Relaxed structures from a DFT study of LiTaO3 (R3c); LiNbO3-type structure, in tension along [2-1-13]

They can include metastable forms, forms that only their symmetry keeps from distorting, and reference structures, such as a clean host or a free molecule. Many lattices were held, and may come from another functional.

The crystal (2 Li, 6 O and 2 Ta atoms), relaxed in r2SCAN with its tensile strain held at 1% and its other strains free:
10
Lattice="0.8006 1.4788 5.2585 -4.0001 1.4773 3.4486 -1.6012 -2.9576 4.3526" pbc="T T T"
Li -1.344 0.003 3.653
O -2.779 1.266 4.875
O -2.516 -1.435 4.983
O -0.45 0.158 5.752
Ta -2.375 -0.005 6.478
O -4.253 -0.206 6.802
O -2.113 1.525 7.6
O -1.778 -1.312 7.737
Li -3.744 -0.003 10.183
Ta -4.773 0 13.008

The crystal (2 Li, 6 O and 2 Ta atoms), relaxed in r2SCAN with its tensile strain held at 2.5% and its other strains free:
10
Lattice="0.7981 1.4734 5.3371 -3.9853 1.4706 3.4952 -1.5962 -2.9469 4.4163" pbc="T T T"
Li -1.344 0.008 3.717
O -2.773 1.255 4.932
O -2.509 -1.434 5.059
O -0.448 0.153 5.827
Ta -2.357 -0.013 6.576
O -4.241 -0.202 6.896
O -2.106 1.521 7.695
O -1.775 -1.299 7.85
Ta -5.543 -1.473 7.865
Li -3.733 -0.006 10.344

The crystal (2 Li, 6 O and 2 Ta atoms), relaxed in r2SCAN with its tensile strain held at 5% and its other strains free:
10
Lattice="0.7935 1.4651 5.4654 -3.9643 1.4634 3.5516 -1.587 -2.9303 4.5277" pbc="T T T"
Li -1.338 0.008 3.824
O -2.767 1.248 5.008
O -2.498 -1.425 5.176
O -0.449 0.152 5.952
Ta -2.329 -0.031 6.736
O -4.226 -0.196 7.035
O -2.103 1.516 7.844
Ta -5.488 -1.46 8.049
O -1.772 -1.282 8.025
Li -3.714 -0.004 10.596

The crystal (2 Li, 6 O and 2 Ta atoms), relaxed in r2SCAN with its tensile strain held at 7.5% and its other strains free:
10
Lattice="0.7888 1.4572 5.5902 -3.9512 1.4612 3.5629 -1.5776 -2.9145 4.6463" pbc="T T T"
Li -1.324 0.003 3.936
O -2.763 1.256 5.044
O -2.491 -1.409 5.278
O -0.456 0.158 6.069
Ta -2.307 -0.054 6.877
O -4.22 -0.19 7.138
O -2.114 1.513 7.966
Ta -5.433 -1.447 8.201
O -1.772 -1.272 8.172
Li -3.703 0.007 10.824

The crystal (2 Li, 6 O and 2 Ta atoms), relaxed in r2SCAN with its tensile strain held at 10% and its other strains free:
10
Lattice="0.7854 1.4524 5.7096 -3.9506 1.4653 3.5186 -1.5707 -2.9049 4.7754" pbc="T T T"
Li -1.3 0.015 4.057
O -2.756 1.268 5.025
O -2.486 -1.397 5.376
O -0.466 0.177 6.178
Ta -2.298 -0.084 6.989
O -4.227 -0.184 7.205
O -2.148 1.521 8.041
Ta -5.388 -1.44 8.315
O -1.78 -1.269 8.286
Li -3.709 0.011 11.025

The crystal (2 Li, 6 O and 2 Ta atoms), relaxed in r2SCAN with its tensile strain held at 8.75% and its other strains free:
10
Lattice="0.7874 1.4547 5.6503 -3.9503 1.462 3.5468 -1.5747 -2.9094 4.7101" pbc="T T T"
Li -1.308 0.013 3.999
O -2.761 1.259 5.041
O -2.49 -1.405 5.331
O -0.461 0.165 6.123
Ta -2.303 -0.07 6.936
O -4.222 -0.187 7.179
O -2.131 1.518 8.005
O -1.775 -1.267 8.236
Ta -5.411 -1.445 8.262
Li -3.707 0.004 10.922

The crystal (2 Li, 6 O and 2 Ta atoms), relaxed in PBEsol with its tensile strain held at 1% and its other strains free:
10
Lattice="0.8012 1.4803 5.2537 -4.0026 1.4785 3.4382 -1.6024 -2.9606 4.3445" pbc="T T T"
Li -1.343 0.002 3.642
O -2.784 1.261 4.867
O -2.513 -1.436 4.978
O -0.454 0.162 5.745
Ta -2.375 -0.005 6.462
O -4.256 -0.211 6.791
O -2.12 1.528 7.588
O -1.777 -1.308 7.73
Li -3.744 -0.003 10.161
Ta -4.775 -0.001 12.981

The crystal (2 Li, 6 O and 2 Ta atoms), relaxed in PBEsol with its tensile strain held at 2.5% and its other strains free:
10
Lattice="0.7988 1.4748 5.3318 -3.9876 1.4714 3.4856 -1.5976 -2.9497 4.409" pbc="T T T"
Li -1.341 0.006 3.709
O -2.778 1.25 4.925
O -2.507 -1.435 5.055
O -0.452 0.158 5.819
Ta -2.358 -0.013 6.561
O -4.243 -0.207 6.886
O -2.113 1.524 7.682
Ta -5.545 -1.475 7.844
O -1.774 -1.294 7.844
Li -3.734 -0.007 10.322

The crystal (2 Li, 6 O and 2 Ta atoms), relaxed in PBEsol with its tensile strain held at 5% and its other strains free:
10
Lattice="0.7945 1.4664 5.4613 -3.9663 1.4629 3.5468 -1.5891 -2.9328 4.5177" pbc="T T T"
Li -1.336 0.011 3.824
O -2.771 1.235 5.003
O -2.497 -1.429 5.173
O -0.453 0.155 5.938
Ta -2.33 -0.03 6.719
O -4.227 -0.2 7.028
O -2.109 1.521 7.827
Ta -5.493 -1.464 8.027
O -1.768 -1.274 8.022
Li -3.718 -0.009 10.585

The crystal (2 Li, 6 O and 2 Ta atoms), relaxed in PBEsol with its tensile strain held at 7.5% and its other strains free:
10
Lattice="0.7902 1.4586 5.5856 -3.9527 1.4596 3.5569 -1.5804 -2.9173 4.6366" pbc="T T T"
Li -1.321 0.01 3.935
O -2.766 1.238 5.037
O -2.491 -1.416 5.279
O -0.46 0.161 6.055
Ta -2.308 -0.056 6.86
O -4.221 -0.193 7.131
O -2.122 1.518 7.946
Ta -5.437 -1.453 8.178
O -1.766 -1.263 8.17
Li -3.708 0.002 10.808

The crystal (2 Li, 6 O and 2 Ta atoms), relaxed in PBEsol with its tensile strain held at 10% and its other strains free:
10
Lattice="0.7868 1.4532 5.7059 -3.9508 1.4624 3.5127 -1.5735 -2.9064 4.7636" pbc="T T T"
Li -1.29 0.024 4.066
O -2.76 1.25 5.02
O -2.488 -1.403 5.373
O -0.471 0.18 6.161
Ta -2.299 -0.087 6.971
O -4.228 -0.187 7.195
O -2.158 1.526 8.017
Ta -5.389 -1.446 8.289
O -1.777 -1.259 8.285
Li -3.71 -0.001 11.008

The crystal (2 Li, 6 O and 2 Ta atoms), relaxed in PBEsol with its tensile strain held at 8.75% and its other strains free:
10
Lattice="0.7888 1.4558 5.6472 -3.95 1.4591 3.5426 -1.5776 -2.9116 4.6972" pbc="T T T"
Li -1.299 0.018 4.004
O -2.765 1.241 5.036
O -2.491 -1.412 5.329
O -0.465 0.167 6.107
Ta -2.303 -0.071 6.918
O -4.223 -0.19 7.171
O -2.139 1.522 7.983
Ta -5.414 -1.451 8.236
O -1.77 -1.257 8.235
Li -3.708 -0.004 10.908

The crystal (2 Li, 6 O and 2 Ta atoms), relaxed in RPBE with its tensile strain held at 1% and its other strains free:
10
Lattice="0.8167 1.5111 5.3572 -4.0849 1.5118 3.4925 -1.6334 -3.0223 4.4272" pbc="T T T"
Li -1.369 0.001 3.717
O -2.864 1.269 4.935
O -2.531 -1.474 5.07
O -0.471 0.202 5.846
Ta -2.426 -0.007 6.601
O -4.317 -0.239 6.91
O -2.196 1.55 7.71
O -1.806 -1.303 7.868
Li -3.819 0.001 10.356
Ta -4.875 0.004 13.241

The crystal (2 Li, 6 O and 2 Ta atoms), relaxed in RPBE with its tensile strain held at 2.5% and its other strains free:
10
Lattice="0.813 1.5062 5.4372 -4.0715 1.5096 3.52 -1.6261 -3.0124 4.4922" pbc="T T T"
Li -1.361 0 3.784
O -2.862 1.267 4.976
O -2.524 -1.468 5.135
O -0.475 0.202 5.918
Ta -2.404 -0.018 6.696
O -4.309 -0.236 6.984
O -2.196 1.549 7.794
Ta -5.652 -1.496 7.987
O -1.808 -1.292 7.972
Li -3.803 0.004 10.509

The crystal (2 Li, 6 O and 2 Ta atoms), relaxed in RPBE with its tensile strain held at 5% and its other strains free:
10
Lattice="0.8082 1.4987 5.5646 -4.0582 1.508 3.5216 -1.6164 -2.9974 4.6121" pbc="T T T"
Li -1.343 -0.001 3.901
O -2.86 1.274 5.002
O -2.517 -1.452 5.237
O -0.485 0.21 6.035
Ta -2.376 -0.048 6.833
O -4.305 -0.23 7.077
O -2.214 1.55 7.904
Ta -5.591 -1.484 8.129
O -1.814 -1.279 8.124
Li -3.787 0.012 10.74

The crystal (2 Li, 6 O and 2 Ta atoms), relaxed in RPBE with its tensile strain held at 7.5% and its other strains free:
10
Lattice="0.8055 1.4963 5.687 -4.0658 1.517 3.4465 -1.611 -2.9927 4.7422" pbc="T T T"
Li -1.283 0.017 4.051
O -2.869 1.292 4.955
O -2.513 -1.437 5.325
O -0.51 0.247 6.127
Ta -2.367 -0.083 6.927
O -4.32 -0.224 7.12
O -2.278 1.573 7.935
Ta -5.547 -1.475 8.208
O -1.832 -1.264 8.237
Li -3.794 -0.029 10.94

The crystal (2 Li, 6 O and 2 Ta atoms), relaxed in RPBE with its tensile strain held at 10% and its other strains free:
10
Lattice="0.8041 1.5023 5.8042 -4.0775 1.5331 3.3373 -1.6082 -3.0045 4.8826" pbc="T T T"
Li -1.214 0.044 4.176
O -2.883 1.296 4.875
O -2.516 -1.441 5.427
O -0.55 0.306 6.196
Ta -2.363 -0.113 7.003
O -4.336 -0.225 7.158
O -2.351 1.604 7.938
Ta -5.519 -1.474 8.264
O -1.833 -1.249 8.33
Li -3.804 -0.083 11.148

The crystal (2 Li, 6 O and 2 Ta atoms), relaxed in RPBE with its tensile strain held at 3.75% and its other strains free:
10
Lattice="0.8105 1.5022 5.5015 -4.0634 1.5081 3.5278 -1.621 -3.0043 4.5509" pbc="T T T"
Li -1.353 0 3.842
O -2.861 1.269 4.996
O -2.52 -1.46 5.188
O -0.479 0.204 5.977
Ta -2.389 -0.032 6.768
O -4.305 -0.232 7.036
O -2.202 1.549 7.853
Ta -5.62 -1.49 8.063
O -1.81 -1.284 8.052
Li -3.795 0.007 10.628

The crystal (2 Li, 6 O and 2 Ta atoms), relaxed in RPBE with its tensile strain held at 4.37% and its other strains free:
10
Lattice="0.8094 1.5003 5.5327 -4.0607 1.5078 3.5263 -1.6188 -3.0006 4.5814" pbc="T T T"
Li -1.348 -0.001 3.871
O -2.861 1.271 5.001
O -2.518 -1.456 5.213
O -0.481 0.207 6.006
Ta -2.383 -0.04 6.801
O -4.305 -0.231 7.058
O -2.207 1.55 7.879
Ta -5.605 -1.487 8.097
O -1.812 -1.281 8.09
Li -3.792 0.008 10.684

The crystal (2 Li, 6 O and 2 Ta atoms), relaxed in RPBE with its tensile strain held at 6.86% and its other strains free:
10
Lattice="0.8059 1.496 5.6558 -4.0604 1.5126 3.4749 -1.6119 -2.9921 4.7086" pbc="T T T"
Li -1.304 0.008 4.009
O -2.865 1.286 4.975
O -2.514 -1.44 5.305
O -0.501 0.232 6.106
Ta -2.367 -0.074 6.908
O -4.313 -0.224 7.116
O -2.253 1.565 7.936
Ta -5.555 -1.478 8.196
O -1.826 -1.268 8.214
Li -3.789 -0.012 10.892

The crystal (2 Li, 6 O and 2 Ta atoms), relaxed in RPBE with its tensile strain held at 6.22% and its other strains free:
10
Lattice="0.8068 1.4965 5.6248 -4.0585 1.5097 3.4965 -1.6137 -2.9931 4.6747" pbc="T T T"
Li -1.318 0.003 3.973
O -2.863 1.281 4.989
O -2.515 -1.444 5.282
O -0.494 0.222 6.083
Ta -2.37 -0.065 6.885
O -4.31 -0.226 7.106
O -2.238 1.558 7.93
Ta -5.567 -1.481 8.177
O -1.822 -1.271 8.186
Li -3.788 -0.001 10.84
